Relaxed point defects in MgSiO3 (R-3)

Each is one defect in a periodic cell, named by the atoms that it adds and removes. Nearby atoms may have rearranged, and its site needn't be the most stable one. Unless it was free, the lattice is the bulk crystal's, which may come from another functional.

Mg in place of one O atom (Mg17O47Si16, charge +2), loosely relaxed in r2SCAN:
80
Lattice="-4.7308 -8.194 0 -9.4616 0 0 -4.7308 -2.7313 -9.0414" pbc="T T T"
Si -14.161 -8.178 -8.904
Si -9.439 -8.206 -8.905
Si -7.088 -4.088 -8.898
O -13.22 -9.355 -8.02
O -8.484 -9.431 -8.028
O -15.685 -8.394 -8.018
O -10.93 -8.422 -8.023
O -8.863 -6.78 -8.021
O -13.577 -6.743 -8.028
O -10.942 -5.316 -8.041
O -6.144 -5.304 -8.016
O -8.63 -4.303 -8.021
O -13.286 -4.235 -8.043
O -11.182 -2.741 -8.042
O -6.533 -2.686 -8.015
Mg -9.344 -2.659 -7.172
Mg -11.811 -6.933 -7.142
Mg -7.089 -6.825 -7.137
Mg -4.793 -2.678 -7.147
Mg -11.785 -4.098 -6.739
Mg -11.808 -9.569 -6.398
Mg -16.541 -9.454 -6.392
Mg -14.267 -5.52 -6.389
Mg -9.367 -5.482 -6.359
O -14.779 -9.671 -5.513
O -10.034 -9.607 -5.511
O -12.664 -8.01 -5.514
O -7.955 -7.969 -5.511
O -15.121 -7.033 -5.517
O -10.399 -6.951 -5.508
O -12.447 -5.49 -5.495
O -7.623 -5.513 -5.515
O -5.532 -3.893 -5.514
O -12.688 -2.86 -5.506
O -8.038 -2.917 -5.527
Si -14.184 -8.208 -4.629
Si -9.448 -8.181 -4.63
Si -7.061 -4.116 -4.634
Si -11.821 -6.848 -4.385
Si -7.078 -6.841 -4.373
Si -11.757 -4.092 -4.405
Si -9.424 -2.724 -4.363
Si -4.714 -2.72 -4.387
O -6.155 -8.071 -3.511
O -10.876 -8.046 -3.521
O -13.334 -7.025 -3.52
O -8.601 -7.015 -3.507
O -11.232 -5.444 -3.454
O -6.468 -5.424 -3.514
O -8.525 -3.974 -3.534
O -3.769 -3.92 -3.47
O -6.236 -2.94 -3.528
O -8.845 -1.316 -3.525
O -4.12 -1.317 -3.518
O -10.917 -2.926 -3.432
Mg -7.069 -1.368 -2.712
Mg -9.432 -5.47 -2.578
Mg -4.705 -5.468 -2.593
Mg -2.365 -1.351 -2.575
Mg -14.181 -8.193 -1.906
Mg -9.443 -8.186 -1.905
Mg -7.063 -4.106 -1.906
Mg -11.811 -4.094 -1.781
O -12.374 -8.221 -1.033
O -7.685 -8.237 -0.977
O -10.279 -6.638 -0.968
O -5.551 -6.646 -0.984
O -12.738 -5.611 -0.973
O -7.997 -5.593 -0.986
O -10.033 -4.146 -0.971
O -5.305 -4.145 -0.975
O -7.953 -2.527 -1.037
O -3.189 -2.529 -0.966
O -10.368 -1.498 -0.964
O -5.636 -1.544 -1.031
Si -11.797 -6.808 -0.112
Si -7.074 -6.821 -0.121
Si -9.463 -2.731 -0.111
Si -4.7 -2.749 -0.105
Si -7.081 -1.366 -0.085

Mg in place of one O atom (Mg17O47Si16, charge +4), loosely relaxed in r2SCAN:
80
Lattice="-4.7308 -8.194 0 -9.4616 0 0 -4.7308 -2.7313 -9.0414" pbc="T T T"
Si -14.138 -8.172 -8.912
Si -9.422 -8.242 -8.896
Si -7.077 -4.093 -8.924
O -8.794 -6.817 -8.074
O -13.311 -4.222 -8.055
O -8.452 -9.453 -8.009
O -13.183 -9.313 -8.012
O -15.658 -8.415 -8.022
O -10.892 -8.445 -8.003
O -13.579 -6.728 -8.025
O -10.922 -5.314 -7.962
O -6.142 -5.306 -8.043
O -8.622 -4.346 -8.042
O -11.151 -2.777 -7.992
O -6.559 -2.701 -8.009
Mg -9.28 -2.651 -7.309
Mg -11.817 -6.968 -7.179
Mg -7.015 -6.858 -7.159
Mg -4.827 -2.649 -7.17
Mg -11.895 -4.093 -6.778
Mg -9.273 -5.694 -6.535
Mg -11.828 -9.564 -6.389
Mg -16.518 -9.458 -6.37
Mg -14.291 -5.488 -6.414
O -8.135 -2.96 -5.552
O -14.739 -9.677 -5.493
O -10.04 -9.59 -5.512
O -12.655 -7.965 -5.509
O -7.959 -7.962 -5.522
O -15.122 -7.007 -5.531
O -10.401 -6.905 -5.49
O -7.64 -5.514 -5.527
O -12.39 -5.378 -5.451
O -5.549 -3.868 -5.503
O -12.643 -2.913 -5.458
Si -9.44 -8.16 -4.622
Si -14.185 -8.146 -4.633
Si -7.089 -4.139 -4.636
Si -11.806 -6.852 -4.357
Si -7.089 -6.834 -4.378
Si -4.824 -2.667 -4.364
Si -12.05 -4.124 -4.274
Si -9.31 -2.599 -4.285
O -10.886 -3.016 -3.69
O -6.147 -8.063 -3.528
O -10.868 -8.026 -3.512
O -13.339 -6.977 -3.535
O -8.601 -7.009 -3.51
O -6.492 -5.41 -3.52
O -8.555 -3.954 -3.54
O -6.327 -2.896 -3.549
O -4.133 -1.315 -3.522
O -8.808 -1.25 -3.471
O -11.281 -5.402 -3.43
O -3.918 -3.876 -3.366
Mg -9.437 -5.467 -2.58
Mg -2.349 -1.368 -2.611
Mg -7.034 -1.324 -2.645
Mg -4.771 -5.502 -2.54
Mg -14.162 -8.192 -1.876
Mg -9.416 -8.179 -1.899
Mg -7.075 -4.099 -1.899
Mg -11.802 -4.155 -1.655
O -12.341 -8.23 -1.01
O -7.678 -8.243 -0.978
O -5.545 -6.665 -0.974
O -10.265 -6.646 -0.961
O -12.749 -5.66 -0.974
O -7.982 -5.595 -0.988
O -5.319 -4.159 -0.96
O -10.005 -4.145 -0.985
O -7.932 -2.53 -1.02
O -3.172 -2.533 -1.013
O -5.62 -1.561 -1.017
O -10.365 -1.519 -1.007
Si -4.667 -2.77 -0.155
Si -11.779 -6.818 -0.102
Si -7.064 -6.824 -0.124
Si -9.453 -2.727 -0.121
Si -7.059 -1.38 -0.075

Mg in place of one O atom (Mg17O47Si16, charge -2), loosely relaxed in r2SCAN:
80
Lattice="-4.7308 -8.194 0 -9.4616 0 0 -4.7308 -2.7313 -9.0414" pbc="T T T"
Si -9.462 -8.207 -8.978
Si -14.22 -8.209 -8.943
Si -7.115 -4.098 -8.902
O -8.55 -9.419 -8.102
O -10.983 -8.404 -8.076
O -13.641 -6.795 -8.065
O -8.834 -6.813 -8.078
O -10.972 -5.355 -8.132
O -13.3 -9.419 -8.036
O -15.732 -8.435 -8.038
O -6.189 -5.334 -8.017
O -13.327 -4.263 -8.006
O -8.647 -4.307 -8.042
O -11.245 -2.749 -8.047
O -6.57 -2.674 -8.018
Mg -11.886 -6.922 -7.152
Mg -7.041 -6.883 -7.16
Mg -4.834 -2.63 -7.103
Mg -9.446 -2.792 -6.958
Mg -9.262 -5.777 -6.463
Mg -12.001 -4.102 -6.515
Mg -11.887 -9.605 -6.389
Mg -14.343 -5.506 -6.385
Mg -16.549 -9.493 -6.347
O -12.574 -5.745 -5.698
O -12.928 -2.681 -5.666
O -8.005 -7.942 -5.562
O -10.471 -7.116 -5.615
O -14.82 -9.592 -5.455
O -10.16 -9.58 -5.519
O -12.712 -8.104 -5.509
O -15.142 -7.051 -5.541
O -7.524 -5.52 -5.544
O -5.568 -3.907 -5.524
O -8.005 -2.92 -5.508
Si -10.336 -4.441 -4.946
Si -9.535 -8.219 -4.672
Si -14.198 -8.213 -4.646
Si -7.073 -4.042 -4.603
Si -11.89 -6.798 -4.488
Si -7.095 -6.806 -4.397
Si -4.64 -2.772 -4.404
Si -9.541 -2.692 -4.051
O -13.372 -6.989 -3.557
O -11.199 -5.437 -3.628
O -6.189 -2.882 -3.55
O -4.155 -1.249 -3.558
O -10.928 -8.003 -3.526
O -6.191 -8.022 -3.507
O -8.619 -6.999 -3.537
O -6.481 -5.424 -3.502
O -8.817 -1.222 -3.48
O -3.897 -3.843 -3.4
O -8.304 -3.802 -3.27
O -10.786 -2.652 -2.989
Mg -9.403 -5.377 -2.693
Mg -4.689 -5.412 -2.692
Mg -7.054 -1.377 -2.72
Mg -2.47 -1.271 -2.584
Mg -11.853 -4.033 -2.157
Mg -9.499 -8.138 -1.967
Mg -14.207 -8.193 -1.938
Mg -7.038 -4.094 -1.86
O -5.663 -1.513 -1.054
O -12.418 -8.235 -1.028
O -7.73 -8.228 -0.993
O -10.322 -6.646 -0.994
O -5.596 -6.642 -1.016
O -12.747 -5.603 -1.045
O -8.037 -5.609 -0.99
O -10.105 -4.168 -0.982
O -5.317 -4.144 -0.984
O -7.987 -2.52 -1.001
O -3.209 -2.521 -0.979
O -10.362 -1.412 -0.842
Si -11.847 -6.817 -0.141
Si -7.123 -6.83 -0.114
Si -9.507 -2.746 -0.121
Si -4.72 -2.724 -0.138
Si -7.108 -1.374 -0.018

Mg in place of one O atom (Mg17O47Si16, charge -4), loosely relaxed in r2SCAN:
80
Lattice="-4.7308 -8.194 0 -9.4616 0 0 -4.7308 -2.7313 -9.0414" pbc="T T T"
Si -14.085 -8.193 -9.013
Si -9.434 -8.183 -8.962
Si -7.125 -4.052 -8.885
O -15.724 -8.19 -8.308
O -13.199 -9.394 -8.104
O -8.505 -9.355 -8.135
O -10.92 -8.384 -8.069
O -8.79 -6.75 -8.056
O -6.2 -5.404 -8.102
O -10.942 -5.283 -8.083
O -13.302 -4.24 -8.078
O -11.216 -2.699 -8.149
O -6.471 -2.663 -8.097
O -13.533 -6.76 -8.04
O -8.633 -4.21 -7.979
Mg -4.744 -2.571 -7.255
Mg -11.795 -6.889 -7.129
Mg -7.056 -7.026 -6.956
Mg -9.461 -2.535 -7.047
Mg -11.832 -9.564 -6.488
Mg -11.854 -4.069 -6.513
Mg -14.287 -5.495 -6.413
Mg -9.35 -5.383 -6.302
O -14.75 -9.109 -6.027
O -13.01 -2.708 -5.826
O -12.523 -5.732 -5.706
O -7.846 -2.885 -5.733
O -10.134 -9.512 -5.582
O -5.619 -3.912 -5.63
O -12.582 -8.078 -5.546
O -7.986 -7.966 -5.526
O -10.371 -6.949 -5.547
O -15.15 -6.881 -5.442
O -7.63 -5.498 -5.434
Mg -16.406 -9.652 -5.305
Si -10.13 -3.47 -4.954
Si -14.154 -8.264 -4.748
Si -9.481 -8.175 -4.684
Si -7.142 -3.949 -4.695
Si -4.734 -2.741 -4.607
Si -11.887 -6.89 -4.483
Si -7.066 -6.761 -4.298
Si -11.77 -4.174 -3.877
O -3.968 -4.001 -3.732
O -4 -1.348 -3.668
O -6.322 -8.182 -3.593
O -10.887 -8.149 -3.573
O -13.415 -7.021 -3.635
O -6.108 -2.867 -3.628
O -8.955 -1.161 -3.555
O -8.663 -6.953 -3.52
O -11.433 -5.743 -3.357
O -6.34 -5.548 -3.388
O -8.134 -3.932 -3.359
Mg -9.562 -5.095 -2.916
Mg -7.255 -1.528 -2.917
Mg -4.565 -5.461 -2.659
O -11.408 -3.418 -2.517
Mg -2.294 -1.561 -2.532
Mg -14.201 -8.194 -2.063
Mg -9.455 -8.13 -2.023
Mg -6.956 -4.191 -1.95
O -12.425 -8.188 -1.083
O -12.777 -5.605 -1.058
O -7.675 -8.233 -1.021
O -5.536 -6.657 -1.022
O -10.256 -6.649 -1.011
O -7.91 -5.615 -0.998
O -9.78 -4.136 -1.014
O -5.284 -4.1 -0.956
O -7.868 -2.49 -1.047
O -5.607 -1.478 -1.041
O -3.287 -2.421 -0.881
O -10.346 -1.492 -0.947
Mg -11.702 -4.048 -0.783
Si -7.053 -6.832 -0.183
Si -11.801 -6.807 -0.128
Si -9.35 -2.715 -0.136
Si -4.746 -2.653 -0.051
Si -7.053 -1.283 -0.104

Mg in place of one O atom (Mg17O47Si16, charge +3, atomic moments summing to 0.4 μB), loosely relaxed in r2SCAN:
80
Lattice="-4.7308 -8.194 0 -9.4616 0 0 -4.7308 -2.7313 -9.0414" pbc="T T T"
Si -14.151 -8.179 -8.908
Si -9.432 -8.221 -8.898
Si -7.085 -4.092 -8.912
O -8.47 -9.44 -8.017
O -13.206 -9.344 -8.018
O -15.671 -8.406 -8.017
O -10.916 -8.434 -8.015
O -8.838 -6.792 -8.038
O -13.58 -6.74 -8.026
O -10.934 -5.325 -8.028
O -6.142 -5.305 -8.028
O -8.627 -4.316 -8.034
O -13.288 -4.234 -8.042
O -11.17 -2.755 -8.027
O -6.541 -2.694 -8.014
Mg -11.816 -6.95 -7.163
Mg -7.058 -6.842 -7.151
Mg -9.322 -2.659 -7.216
Mg -4.803 -2.674 -7.16
Mg -11.801 -4.106 -6.754
Mg -9.324 -5.577 -6.453
Mg -11.811 -9.566 -6.399
Mg -16.528 -9.46 -6.382
Mg -14.279 -5.504 -6.404
O -14.76 -9.688 -5.493
O -10.031 -9.604 -5.513
O -12.663 -7.993 -5.51
O -7.956 -7.967 -5.515
O -15.122 -7.023 -5.526
O -10.406 -6.936 -5.509
O -7.628 -5.51 -5.524
O -12.441 -5.44 -5.473
O -5.539 -3.881 -5.505
O -12.661 -2.896 -5.478
O -8.073 -2.923 -5.527
Si -14.185 -8.171 -4.627
Si -9.445 -8.172 -4.629
Si -7.073 -4.125 -4.634
Si -11.813 -6.852 -4.376
Si -7.084 -6.835 -4.377
Si -4.768 -2.694 -4.373
Si -11.928 -4.115 -4.345
Si -9.349 -2.643 -4.305
O -10.904 -2.966 -3.559
O -6.151 -8.065 -3.519
O -10.872 -8.035 -3.519
O -13.334 -7 -3.526
O -8.601 -7.012 -3.513
O -11.247 -5.42 -3.461
O -6.482 -5.415 -3.516
O -8.548 -3.964 -3.539
O -6.277 -2.921 -3.532
O -8.823 -1.274 -3.487
O -4.125 -1.316 -3.52
O -3.842 -3.9 -3.413
Mg -7.044 -1.344 -2.674
Mg -9.436 -5.47 -2.579
Mg -4.739 -5.485 -2.563
Mg -2.354 -1.363 -2.594
Mg -14.173 -8.191 -1.887
Mg -9.427 -8.181 -1.9
Mg -7.069 -4.101 -1.897
Mg -11.808 -4.117 -1.727
O -12.362 -8.224 -1.023
O -7.677 -8.24 -0.981
O -5.547 -6.653 -0.98
O -10.275 -6.64 -0.969
O -12.74 -5.628 -0.97
O -7.991 -5.595 -0.988
O -5.309 -4.154 -0.969
O -10.023 -4.147 -0.978
O -7.947 -2.526 -1.032
O -3.184 -2.53 -0.987
O -10.366 -1.511 -0.986
O -5.631 -1.547 -1.032
Si -11.789 -6.813 -0.107
Si -7.07 -6.824 -0.123
Si -4.692 -2.755 -0.129
Si -9.458 -2.732 -0.115
Si -7.073 -1.371 -0.081

Mg in place of one O atom (Mg17O47Si16, charge +1, atomic moments summing to 0.6 μB), loosely relaxed in r2SCAN:
80
Lattice="-4.7308 -8.194 0 -9.4616 0 0 -4.7308 -2.7313 -9.0414" pbc="T T T"
Si -14.167 -8.19 -8.908
Si -9.453 -8.189 -8.919
Si -7.081 -4.085 -8.907
O -8.506 -9.402 -8.053
O -13.232 -9.381 -8.031
O -15.7 -8.381 -8.028
O -10.951 -8.403 -8.04
O -13.583 -6.767 -8.045
O -8.874 -6.767 -8.024
O -10.939 -5.287 -8.008
O -6.15 -5.316 -8.028
O -8.61 -4.289 -8.024
O -13.298 -4.249 -8.037
O -11.207 -2.735 -8.012
O -6.512 -2.679 -8.034
Mg -11.83 -6.913 -7.12
Mg -7.12 -6.815 -7.127
Mg -9.353 -2.68 -7.124
Mg -4.777 -2.655 -7.14
Mg -11.853 -4.096 -6.623
Mg -11.802 -9.563 -6.433
Mg -16.542 -9.436 -6.402
Mg -14.292 -5.539 -6.4
Mg -9.387 -5.41 -6.289
O -12.528 -5.692 -5.588
O -12.848 -2.703 -5.639
O -14.78 -9.661 -5.521
O -10.105 -9.557 -5.49
O -12.665 -8.094 -5.494
O -7.968 -7.954 -5.516
O -15.132 -7.056 -5.523
O -10.396 -6.941 -5.499
O -7.607 -5.506 -5.512
O -5.52 -3.907 -5.519
O -7.917 -2.874 -5.505
Si -14.186 -8.24 -4.634
Si -9.465 -8.172 -4.63
Si -7.015 -4.107 -4.627
Si -11.855 -6.872 -4.417
Si -7.074 -6.845 -4.377
Si -9.372 -2.766 -4.413
Si -4.686 -2.694 -4.439
Si -11.667 -4.115 -4.322
O -6.164 -8.086 -3.514
O -10.883 -8.041 -3.509
O -13.351 -7.053 -3.518
O -8.598 -7.002 -3.506
O -6.436 -5.441 -3.518
O -8.455 -3.978 -3.51
O -3.733 -3.894 -3.5
O -6.179 -2.95 -3.511
O -8.846 -1.341 -3.524
O -4.111 -1.299 -3.527
O -11.248 -5.499 -3.417
O -10.857 -2.943 -3.38
Mg -7.063 -1.386 -2.72
Mg -9.424 -5.461 -2.583
Mg -4.673 -5.454 -2.625
Mg -2.359 -1.368 -2.591
Mg -14.181 -8.195 -1.919
Mg -9.445 -8.187 -1.916
Mg -7.052 -4.111 -1.911
Mg -11.808 -4.083 -1.754
O -12.385 -8.223 -1.016
O -7.679 -8.238 -0.99
O -10.286 -6.646 -0.96
O -5.556 -6.634 -0.999
O -12.744 -5.601 -0.991
O -8.002 -5.601 -0.995
O -10.027 -4.152 -0.98
O -5.306 -4.129 -0.973
O -7.936 -2.531 -1.021
O -3.194 -2.521 -0.969
O -10.362 -1.502 -0.965
O -5.635 -1.526 -1.005
Si -11.813 -6.806 -0.112
Si -7.076 -6.822 -0.134
Si -9.451 -2.737 -0.111
Si -4.703 -2.731 -0.084
Si -7.081 -1.359 -0.042

Mg in place of one O atom (Mg17O47Si16, charge -1, atomic moments summing to 0.5 μB), loosely relaxed in r2SCAN:
80
Lattice="-4.7308 -8.194 0 -9.4616 0 0 -4.7308 -2.7313 -9.0414" pbc="T T T"
Si -9.459 -8.209 -8.977
Si -14.215 -8.201 -8.915
Si -7.115 -4.095 -8.9
O -8.539 -9.419 -8.097
O -10.97 -8.41 -8.066
O -13.643 -6.783 -8.055
O -8.842 -6.807 -8.086
O -10.977 -5.357 -8.125
O -13.286 -9.402 -8.022
O -15.728 -8.437 -8.024
O -6.2 -5.332 -8.013
O -13.337 -4.264 -8.031
O -8.659 -4.303 -8.043
O -11.234 -2.772 -8.02
O -6.572 -2.676 -8.01
Mg -11.89 -6.939 -7.159
Mg -7.072 -6.877 -7.154
Mg -4.828 -2.632 -7.109
Mg -9.408 -2.742 -7.008
Mg -12.014 -4.131 -6.592
Mg -9.331 -5.691 -6.538
Mg -11.866 -9.61 -6.38
Mg -16.562 -9.487 -6.353
Mg -14.337 -5.514 -6.392
O -12.559 -5.737 -5.688
O -12.899 -2.719 -5.665
O -10.437 -7.065 -5.602
O -14.823 -9.619 -5.454
O -10.138 -9.58 -5.515
O -12.709 -8.101 -5.517
O -7.994 -7.951 -5.541
O -15.16 -7.041 -5.545
O -7.631 -5.509 -5.516
O -5.58 -3.914 -5.533
O -8.023 -2.909 -5.486
Si -10.463 -4.388 -4.906
Si -9.516 -8.213 -4.667
Si -14.204 -8.206 -4.647
Si -7.074 -4.058 -4.611
Si -11.88 -6.814 -4.496
Si -7.109 -6.809 -4.392
Si -4.634 -2.782 -4.401
Si -9.506 -2.676 -4.065
O -13.352 -6.979 -3.56
O -11.107 -5.426 -3.648
O -10.92 -7.996 -3.535
O -6.179 -8.023 -3.511
O -8.627 -6.989 -3.526
O -6.476 -5.428 -3.521
O -6.213 -2.9 -3.547
O -4.153 -1.259 -3.549
O -8.8 -1.219 -3.48
O -3.885 -3.861 -3.406
O -8.363 -3.888 -3.319
O -10.78 -2.668 -3.017
Mg -4.698 -5.417 -2.685
Mg -7.035 -1.363 -2.724
Mg -9.401 -5.425 -2.564
Mg -2.45 -1.273 -2.581
Mg -11.857 -4.018 -2.127
Mg -9.486 -8.156 -1.955
Mg -14.196 -8.191 -1.93
Mg -7.046 -4.092 -1.886
O -5.666 -1.521 -1.059
O -12.403 -8.229 -1.024
O -7.727 -8.223 -0.985
O -10.31 -6.652 -0.979
O -5.589 -6.644 -1.014
O -12.737 -5.601 -1.045
O -8.027 -5.599 -0.975
O -10.107 -4.17 -0.971
O -5.322 -4.148 -0.993
O -7.991 -2.523 -1.022
O -3.212 -2.514 -0.982
O -10.371 -1.419 -0.856
Si -4.722 -2.732 -0.16
Si -11.842 -6.811 -0.136
Si -7.111 -6.827 -0.11
Si -9.514 -2.742 -0.124
Si -7.109 -1.379 -0.039

Mg in place of one O atom (Mg17O47Si16, charge -3, atomic moments summing to 0.5 μB), loosely relaxed in r2SCAN:
80
Lattice="-4.7308 -8.194 0 -9.4616 0 0 -4.7308 -2.7313 -9.0414" pbc="T T T"
Si -14.224 -8.224 -8.956
Si -9.468 -8.211 -8.968
Si -7.107 -4.102 -8.919
O -8.564 -9.427 -8.081
O -10.99 -8.391 -8.068
O -13.635 -6.802 -8.064
O -8.843 -6.808 -8.074
O -10.971 -5.363 -8.138
O -8.628 -4.306 -8.08
O -11.262 -2.747 -8.052
O -13.288 -9.421 -8.03
O -15.739 -8.421 -8.026
O -6.187 -5.339 -8.019
O -13.325 -4.28 -8.001
O -6.556 -2.676 -8.04
Mg -11.892 -6.914 -7.104
Mg -7.056 -6.875 -7.148
Mg -4.832 -2.644 -7.098
Mg -9.399 -2.802 -6.93
Mg -9.293 -5.76 -6.482
Mg -12.001 -4.112 -6.503
Mg -16.535 -9.493 -6.361
Mg -11.858 -9.547 -6.41
Mg -14.322 -5.518 -6.398
O -12.907 -2.678 -5.67
O -8.005 -7.936 -5.568
O -10.465 -7.095 -5.589
O -12.582 -5.737 -5.644
O -10.133 -9.585 -5.546
O -14.811 -9.524 -5.478
O -12.711 -8.08 -5.507
O -15.164 -7.015 -5.539
O -7.562 -5.499 -5.528
O -5.525 -3.928 -5.524
O -7.874 -2.866 -5.542
Si -10.27 -4.29 -5.094
Si -14.202 -8.182 -4.659
Si -9.541 -8.226 -4.681
Si -7.044 -4.016 -4.623
Si -11.891 -6.769 -4.394
Si -7.109 -6.797 -4.391
Si -4.615 -2.769 -4.409
Si -9.537 -2.646 -4.06
O -13.447 -7.023 -3.559
O -6.157 -2.888 -3.553
O -4.135 -1.251 -3.577
O -10.921 -8.1 -3.55
O -6.224 -8.026 -3.514
O -8.635 -6.989 -3.54
O -6.471 -5.417 -3.503
O -8.814 -1.21 -3.484
O -3.877 -3.827 -3.4
O -8.292 -3.781 -3.308
O -11.381 -5.7 -3.237
O -10.771 -2.646 -2.989
Mg -9.505 -5.33 -2.857
Mg -4.648 -5.405 -2.7
Mg -7.063 -1.417 -2.714
Mg -2.478 -1.285 -2.589
Mg -11.834 -4.067 -2.18
Mg -14.219 -8.185 -1.951
Mg -9.515 -8.114 -1.985
Mg -7.054 -4.137 -1.875
O -5.661 -1.511 -1.057
O -12.433 -8.24 -1.029
O -7.729 -8.235 -1.007
O -5.607 -6.643 -1.009
O -12.776 -5.602 -0.998
O -8.044 -5.624 -0.994
O -10.098 -4.173 -0.985
O -5.326 -4.145 -0.988
O -7.98 -2.53 -1.004
O -3.2 -2.538 -0.998
O -10.321 -6.682 -0.936
O -10.351 -1.421 -0.847
Si -4.716 -2.726 -0.153
Si -11.855 -6.823 -0.129
Si -7.129 -6.835 -0.118
Si -9.503 -2.761 -0.125
Si -7.103 -1.373 -0.014

Si in place of one O atom (Mg16O47Si17, charge +2), loosely relaxed in r2SCAN:
80
Lattice="-4.7308 -8.194 0 -9.4616 0 0 -4.7308 -2.7313 -9.0414" pbc="T T T"
Si -14.153 -8.195 -8.956
Si -7.02 -4.081 -8.989
Si -9.477 -8.177 -8.918
Si -11.865 -4.124 -8.899
O -8.519 -4.351 -8.167
O -13.211 -9.365 -8.058
O -8.482 -9.393 -8.072
O -15.69 -8.46 -8.068
O -13.628 -6.791 -8.053
O -8.788 -6.779 -8.102
O -6.155 -5.328 -8.086
O -10.954 -8.363 -8.02
O -13.377 -4.273 -8.031
O -6.5 -2.676 -8.037
O -11.041 -5.31 -7.774
O -11.166 -2.933 -7.693
Mg -6.971 -6.886 -7.188
Mg -9.062 -2.756 -7.192
Mg -4.726 -2.686 -7.112
Mg -11.946 -6.908 -7.037
Si -10.853 -4.123 -6.469
Mg -16.546 -9.523 -6.382
Mg -11.773 -9.514 -6.402
Mg -9.187 -5.807 -6.44
Mg -14.31 -5.43 -6.427
O -7.997 -7.941 -5.556
O -14.752 -9.669 -5.501
O -10.114 -9.531 -5.459
O -15.125 -7.032 -5.536
O -10.462 -6.948 -5.49
O -7.566 -5.497 -5.537
O -5.596 -3.845 -5.497
O -7.978 -2.831 -5.474
O -12.902 -2.744 -5.468
O -12.689 -8.066 -5.449
O -12.708 -5.654 -5.39
Si -12.048 -4.137 -4.658
Si -14.207 -8.198 -4.616
Si -9.496 -8.151 -4.601
Si -7.07 -4.092 -4.63
Si -7.085 -6.822 -4.401
Si -4.796 -2.648 -4.371
Si -11.895 -6.844 -4.34
Si -9.362 -2.649 -4.333
O -10.927 -2.977 -3.67
O -8.546 -3.965 -3.564
O -6.188 -8.064 -3.54
O -10.91 -8.005 -3.458
O -8.617 -6.985 -3.543
O -11.3 -5.406 -3.538
O -6.491 -5.411 -3.51
O -3.847 -3.897 -3.494
O -6.274 -2.907 -3.473
O -4.175 -1.267 -3.469
O -13.379 -7.073 -3.433
O -8.863 -1.308 -3.444
Mg -9.485 -5.46 -2.661
Mg -2.346 -1.397 -2.695
Mg -4.736 -5.456 -2.628
Mg -7.069 -1.342 -2.588
Mg -11.778 -4.1 -1.988
Mg -14.171 -8.175 -1.87
Mg -9.43 -8.202 -1.879
Mg -7.089 -4.096 -1.906
O -12.766 -5.554 -1.057
O -3.138 -2.541 -1.13
O -7.641 -8.226 -1.018
O -10.303 -6.648 -0.997
O -5.552 -6.607 -0.989
O -8.007 -5.606 -1.02
O -10.04 -4.154 -1.029
O -5.328 -4.105 -0.965
O -7.916 -2.53 -0.968
O -10.344 -1.513 -1.024
O -12.336 -8.21 -0.866
O -5.651 -1.54 -0.867
Si -11.854 -6.68 -0.211
Si -4.565 -2.743 -0.225
Si -7.069 -6.81 -0.136
Si -9.456 -2.747 -0.121

Si in place of one O atom (Mg16O47Si17, charge +4), loosely relaxed in r2SCAN:
80
Lattice="-4.7308 -8.194 0 -9.4616 0 0 -4.7308 -2.7313 -9.0414" pbc="T T T"
Si -14.164 -8.218 -8.921
Si -9.473 -8.19 -8.915
Si -7.065 -4.075 -8.915
O -8.474 -9.4 -8.056
O -13.616 -6.756 -8.066
O -13.225 -9.37 -8.019
O -15.696 -8.413 -8.045
O -10.943 -8.419 -8.02
O -8.868 -6.768 -8.047
O -6.132 -5.312 -8.049
O -8.613 -4.326 -8.044
O -6.521 -2.69 -8.013
O -11.031 -5.293 -7.874
O -13.159 -4.179 -7.836
O -11.164 -2.877 -7.829
Mg -9.3 -2.695 -7.158
Mg -11.884 -6.972 -7.133
Mg -7.095 -6.835 -7.15
Mg -4.78 -2.622 -7.14
Si -11.744 -4.13 -6.693
Mg -11.807 -9.579 -6.396
Mg -16.48 -9.446 -6.404
Mg -14.33 -5.479 -6.428
Mg -9.384 -5.55 -6.409
O -12.497 -5.415 -5.651
O -12.634 -2.909 -5.64
O -14.735 -9.666 -5.471
O -10.033 -9.617 -5.503
O -12.656 -8.007 -5.499
O -7.947 -7.981 -5.524
O -15.126 -7.019 -5.536
O -10.415 -6.975 -5.501
O -7.652 -5.511 -5.522
O -5.561 -3.874 -5.499
O -8.073 -2.923 -5.503
Si -14.184 -8.157 -4.629
Si -9.426 -8.196 -4.631
Si -7.083 -4.135 -4.623
Si -11.797 -4.101 -4.47
Si -11.785 -6.912 -4.36
Si -7.085 -6.84 -4.384
Si -4.794 -2.717 -4.364
Si -9.325 -2.61 -4.277
O -11.227 -5.435 -3.559
O -10.887 -2.948 -3.574
O -10.856 -8.066 -3.489
O -6.132 -8.05 -3.516
O -13.314 -6.975 -3.544
O -8.597 -7.04 -3.512
O -6.495 -5.419 -3.517
O -8.545 -3.951 -3.518
O -3.771 -3.908 -3.53
O -6.269 -2.938 -3.493
O -4.103 -1.351 -3.537
O -8.805 -1.252 -3.452
Mg -9.434 -5.493 -2.61
Mg -4.735 -5.449 -2.618
Mg -7.036 -1.361 -2.639
Mg -2.337 -1.346 -2.616
Mg -14.169 -8.163 -1.882
Mg -9.417 -8.2 -1.889
Mg -11.821 -4.092 -1.853
Mg -7.094 -4.111 -1.881
O -7.657 -8.247 -0.986
O -10.306 -6.675 -0.962
O -5.558 -6.62 -0.992
O -12.767 -5.569 -1.031
O -8.019 -5.617 -0.995
O -10.06 -4.191 -1.035
O -5.331 -4.109 -0.964
O -7.968 -2.515 -0.955
O -3.153 -2.523 -1.018
O -10.328 -1.507 -0.966
O -5.642 -1.548 -0.951
O -12.363 -8.21 -0.939
Si -11.849 -6.713 -0.17
Si -9.519 -2.822 -0.174
Si -4.619 -2.75 -0.152
Si -7.074 -6.825 -0.123
Si -7.087 -1.364 -0.022
